Relaxed surfaces of CsPO2NH (R-3)

Miller indices refer to the conventional cell with roughly a = 13.6 Å, c = 10.9 Å. A slab's termination, or an adsorbate's site, needn't be the most stable one. Unless it was free, the lattice is the bulk crystal's, which may come from another functional.

A (11-20) slab (12 Cs, 12 H, 12 N, 24 O and 12 P atoms), relaxed in r2SCAN:
72
Lattice="8.6308 0 0 -4.0534 9.8776 0 0 0 29.9504" pbc="T T F"
Cs 3.8 9.139 8.475
O 5.175 0.623 8.771
O 6.108 2.92 9.518
H 0.142 9 9.507
Cs 4.298 5.165 9.601
O 1.82 0.075 9.827
P 5.412 1.637 9.845
N -0.317 8.23 10.013
H 3.207 1.301 10.315
Cs 0.313 2.909 10.327
O -2.831 7.504 10.283
O 2.175 7.742 10.457
P -1.881 8.646 10.491
N 3.922 1.992 10.584
O 0.473 5.844 10.814
P 0.793 7.301 10.881
H 2.176 9.694 10.934
N 6.351 0.83 11.026
P 3.725 2.514 12.191
N -1.785 8.973 12.161
H 2.332 0.109 12.304
O 4.068 3.972 12.287
N 0.64 7.803 12.513
O 2.346 2.081 12.612
P 6.421 1.246 12.665
H 1.317 8.532 12.756
O 7.281 2.458 12.855
Cs 4.136 7.207 12.957
N 4.825 1.617 13.124
P -0.833 8.129 13.285
O 2.728 9.865 13.408
H 4.355 0.795 13.521
O -1.51 6.841 13.647
Cs 0.89 4.736 13.655
O -0.54 9.109 14.393
Cs 0.812 0.748 14.989
Cs 5.792 4.191 14.962
O 3.091 5.707 15.558
Cs 5.714 0.203 16.296
O 4.06 7.975 16.303
H 2.249 4.144 16.429
O -0.178 4.951 16.542
P 3.384 6.688 16.665
N 1.78 3.321 16.827
Cs -1.585 7.609 16.994
O -0.677 2.481 17.095
H 1.234 6.284 17.194
O 4.258 2.857 17.339
P 0.184 3.693 17.286
N 1.91 7.013 17.437
H 4.272 4.83 17.646
O 2.537 0.967 17.663
P 2.879 2.425 17.76
N 4.336 5.844 17.789
N 0.253 4.109 18.924
H 0.374 5.123 19.017
P 1.758 7.516 19.069
O 2.078 8.972 19.137
N 2.682 2.946 19.367
P 4.432 6.17 19.459
O 0.376 7.075 19.493
Cs 6.292 2.03 19.623
H 3.397 3.638 19.636
O 5.382 7.312 19.667
N 2.867 6.586 19.937
P 1.192 3.302 20.105
O 4.784 4.864 20.124
Cs -1.748 9.651 20.35
O 0.496 2.018 20.432
H 2.409 5.816 20.443
O 1.429 4.316 21.18
Cs -1.25 5.677 21.475

A (10-11) slab (12 Cs, 12 H, 12 N, 24 O and 12 P atoms), relaxed in r2SCAN:
72
Lattice="8.6308 0 0 -2.0267 8.3894 0 0 0 31.7416" pbc="T T F"
O -1.539 6.787 8.292
Cs 7.367 3.985 9.018
Cs 3.799 2.13 9.209
O 3.782 8.235 9.207
P -1.227 7.631 9.47
O 0.13 8.27 9.624
N 8.318 0.508 9.657
H 0.156 1.319 10.067
P 6.742 0.362 10.248
Cs 2.124 6.07 10.47
O 5.095 5.173 10.722
O 1.08 3.02 10.753
O 6.411 1.706 10.864
N -1.393 6.653 10.87
H 2.164 0.787 11.356
N 4.799 7.64 11.537
P 5.755 6.234 11.555
H -0.719 6.908 11.598
N 2.287 1.316 12.231
H 7.793 2.064 12.183
P 1.335 2.73 12.213
H 4.87 8.146 12.428
N -0.15 2.3 12.91
O 0.717 7.272 12.924
O 1.996 3.785 13.043
O 6.017 5.938 13.009
Cs 4.966 2.992 13.283
P 2.371 0.213 13.521
H -1.712 7.604 13.683
N 0.778 0.034 14.09
O 6.925 0.687 14.159
P 8.294 1.299 14.278
Cs 3.336 6.393 14.494
O 3.228 0.769 14.614
Cs -0.344 5.025 14.853
O -0.01 2.079 15.513
O 5.111 4.402 16.228
Cs 5.445 1.455 16.889
O 1.873 5.711 17.128
Cs 1.765 0.088 17.247
P 5.438 5.182 17.463
O 6.808 5.794 17.583
N 4.323 6.446 17.652
H 4.787 7.266 18.058
P 2.73 6.267 18.221
Cs 0.135 3.488 18.459
O 7.715 0.542 18.732
O 3.106 2.696 18.699
N 5.251 4.18 18.831
O 2.358 7.598 18.817
H 6.835 6.724 19.313
P 3.766 3.75 19.529
N 2.814 5.165 19.511
H 5.939 4.417 19.558
H 3.794 7.962 20.144
P 7.978 0.247 20.187
N -1.724 7.23 20.204
H 2.938 5.693 20.385
O 7.321 4.775 20.878
N 4.468 8.217 20.872
O 0.007 1.307 21.02
O 4.021 3.461 20.989
Cs 2.977 0.411 21.272
P 6.991 6.119 21.493
H 4.945 5.162 21.674
N 5.414 5.972 22.085
O 2.944 6.599 22.118
P 4.301 7.239 22.272
Cs 1.302 4.35 22.532
O -0.707 6.634 22.534
Cs 6.365 2.495 22.724
O 4.614 8.083 23.45

A (0001) slab (18 Cs, 18 H, 18 N, 36 O and 18 P atoms), relaxed in r2SCAN:
108
Lattice="13.5633 0 0 6.7817 11.7462 0 0 0 29.4012" pbc="T T F"
H 12.829 1.77 8.3
H 19.18 10.225 8.3
H 8.681 11.497 8.3
O 10.691 0.377 8.658
O 1.763 2.299 8.658
O 7.891 9.07 8.658
N 12.961 1.451 9.253
N 19.39 10.499 9.253
N 8.34 11.542 9.253
P 11.825 0.226 9.611
P 1.065 1.392 9.611
P 7.455 10.128 9.611
Cs 8.209 0.887 10.145
Cs 3.445 4.193 10.145
Cs 8.691 6.666 10.145
O 11.552 0.266 11.091
O 1.236 1.609 11.091
O 7.557 9.871 11.091
O 5.519 2.235 11.216
O 8.868 3.662 11.216
O 5.958 5.849 11.216
H 12.464 6.389 11.686
H 15.362 7.6 11.686
H 12.864 9.504 11.686
Cs 12.213 3.091 11.904
Cs 18.343 9.031 11.904
Cs 10.134 11.37 11.904
O 14.675 5.177 12.054
O 10.709 8.195 12.054
O 15.306 10.121 12.054
P 5.737 2.521 12.668
P 8.512 3.708 12.668
P 6.097 5.518 12.668
N 12.616 6.577 12.671
N 15.123 7.638 12.671
N 12.951 9.278 12.671
N 7.395 2.471 13.019
N 5.225 4.107 13.019
N 7.726 5.168 13.019
P 14.251 6.215 13.046
P 11.82 8.043 13.046
P 14.618 9.234 13.046
O 5.046 1.643 13.68
O 9.618 3.549 13.68
O 5.681 6.555 13.68
Cs 10.173 0.405 13.894
Cs 2.046 2.734 13.894
Cs 8.126 8.608 13.894
H 7.542 2.095 13.964
H 4.825 4.167 13.964
H 7.978 5.484 13.964
O 14.355 5.935 14.51
O 11.526 8.093 14.51
O 14.809 9.464 14.51
O 12.772 1.896 14.892
O 19.099 10.113 14.892
O 8.819 11.484 14.892
H 5.585 2.347 15.438
H 8.738 3.664 15.438
H 6.022 5.735 15.438
Cs 11.518 5.097 15.507
Cs 16.954 7.426 15.507
Cs 12.219 10.969 15.507
O 7.882 1.276 15.722
O 3.946 4.282 15.722
O 8.517 6.188 15.722
P 12.876 1.615 16.355
N 5.838 2.663 16.382
N 8.339 3.724 16.382
N 6.169 5.359 16.382
P 19.29 10.343 16.355
P 8.525 11.534 16.355
N 12.004 0.193 16.73
N 0.947 1.254 16.73
P 7.467 2.313 16.734
P 5.051 4.123 16.734
P 7.827 5.31 16.734
N 7.394 10.299 16.73
O 12.451 2.654 17.348
O 18.603 9.456 17.348
O 9.636 11.382 17.348
Cs 14.913 4.74 17.497
Cs 10.211 8.207 17.497
Cs 15.565 10.546 17.497
H 11.765 0.231 17.715
H 1.099 1.442 17.715
H 7.481 10.073 17.715
O 7.606 1.982 18.185
O 4.695 4.168 18.185
O 8.044 5.596 18.185
O 12.327 6.222 18.31
O 15.575 7.565 18.31
O 12.788 9.706 18.31
Cs 4.873 1.165 19.256
Cs 10.118 3.637 19.256
Cs 5.354 6.944 19.256
P 12.498 6.438 19.79
P 15.302 7.605 19.79
P 12.89 9.449 19.79
N 14.166 6.38 20.148
N 12.005 8.035 20.148
N 14.519 9.078 20.148
O 11.801 5.532 20.743
O 16.435 7.454 20.743
O 12.454 10.507 20.743
H 14.298 6.061 21.101
H 11.664 8.08 21.101
H 14.729 9.352 21.101

A (01-12) slab (18 Cs, 18 H, 18 N, 36 O and 18 P atoms), relaxed in r2SCAN:
108
Lattice="8.6308 0 0 0 13.5633 0 0 0 31.3816" pbc="T T F"
H 2.331 7.333 8.199
O 2.785 4.756 8.368
Cs 1.592 1.941 8.794
Cs 5.476 3.436 9.047
H 0.35 4.949 8.995
O 1.284 9.502 9.037
N 2.395 7.191 9.2
O 7.256 0.976 9.251
H 8.003 7.865 9.433
P 2.421 5.545 9.59
N 0.778 5.116 9.9
P 1.47 8.395 10.008
O 5.047 11.431 10.223
O 6.932 5.704 10.299
N 8.563 7.676 10.257
Cs 2.106 11.969 10.489
P 7.466 0.704 10.705
O 3.9 1.298 10.69
O 3.216 5.351 10.842
P 8.302 6.079 10.786
Cs 5.031 8.221 10.919
N 7.229 12.644 11.116
O 0.198 1.058 11.262
O 2.082 8.654 11.352
P 5.769 11.849 11.454
N 6.322 1.585 11.609
H 7.922 12.36 11.814
P 4.728 1.079 11.926
O 8.619 5.977 12.242
N 4.809 12.995 12.289
H 6.766 1.96 12.455
O 6.102 10.786 12.475
Cs 1.739 3.388 12.616
Cs 5.435 4.75 12.99
H 0.198 0.72 13.127
O 4.327 1.783 13.195
O 0.701 11.789 13.207
H 4.875 12.865 13.304
Cs 8.308 8.836 13.422
O 7.638 2.82 14.005
Cs 3.365 10.173 13.959
H 6.913 11.608 14.011
N 0.248 0.579 14.147
O 5.14 7.59 14.16
P 0.334 12.484 14.491
H 5.767 1.201 14.564
N 7.373 11.995 14.847
P 7.926 1.71 14.981
O 3.107 4.72 15.109
N 6.443 0.945 15.291
O 4.884 12.48 15.287
Cs 0.118 5.479 15.462
P 5.45 7.465 15.62
O 1.874 8.087 15.689
O 1.2 12.258 15.693
P 6.255 12.88 15.762
Cs 2.957 1.302 15.92
N 5.262 5.837 16.091
O 6.822 7.865 16.095
O 8.598 2.062 16.273
P 3.78 5.071 16.4
N 4.332 8.35 16.534
H 5.938 5.581 16.818
P 2.741 7.861 16.89
N 2.827 6.203 17.235
O 6.565 12.755 17.222
O 4.067 3.961 17.376
H 4.792 8.737 17.371
Cs 8.34 10.172 17.422
Cs 3.398 11.509 17.96
H 6.831 7.48 18.078
O 7.378 4.999 18.186
O 2.374 8.556 18.175
H 2.876 6.061 18.254
Cs 6.27 2.032 18.392
Cs 1.336 3.394 18.766
H 4.94 4.821 18.926
O 5.603 9.559 18.906
O 3.087 0.804 19.14
N 6.896 7.35 19.093
P 6.978 5.703 19.456
H 3.783 7.985 19.567
N 5.383 5.196 19.773
P 5.937 8.496 19.928
O 0.992 11.691 20.03
O 2.876 5.724 20.12
N 4.477 7.701 20.266
O 8.489 1.431 20.54
Cs 6.674 12.124 20.462
P 3.404 0.703 20.596
O 7.806 5.484 20.692
P 4.239 6.078 20.676
Cs 0.969 8.376 20.893
O 4.774 1.077 21.082
N 3.142 12.669 21.124
O 6.659 8.914 21.159
P 1.604 11.95 21.373
N 2.296 1.666 21.481
P 0.654 1.237 21.791
H 3.702 12.48 21.948
O 4.449 5.806 22.13
N 0.679 13.154 22.181
Cs 6.23 3.345 22.334
O 1.791 10.843 22.345
H 2.724 1.832 22.387
Cs 1.483 4.841 22.587
O 0.289 2.025 23.014
H 0.744 13.012 23.182
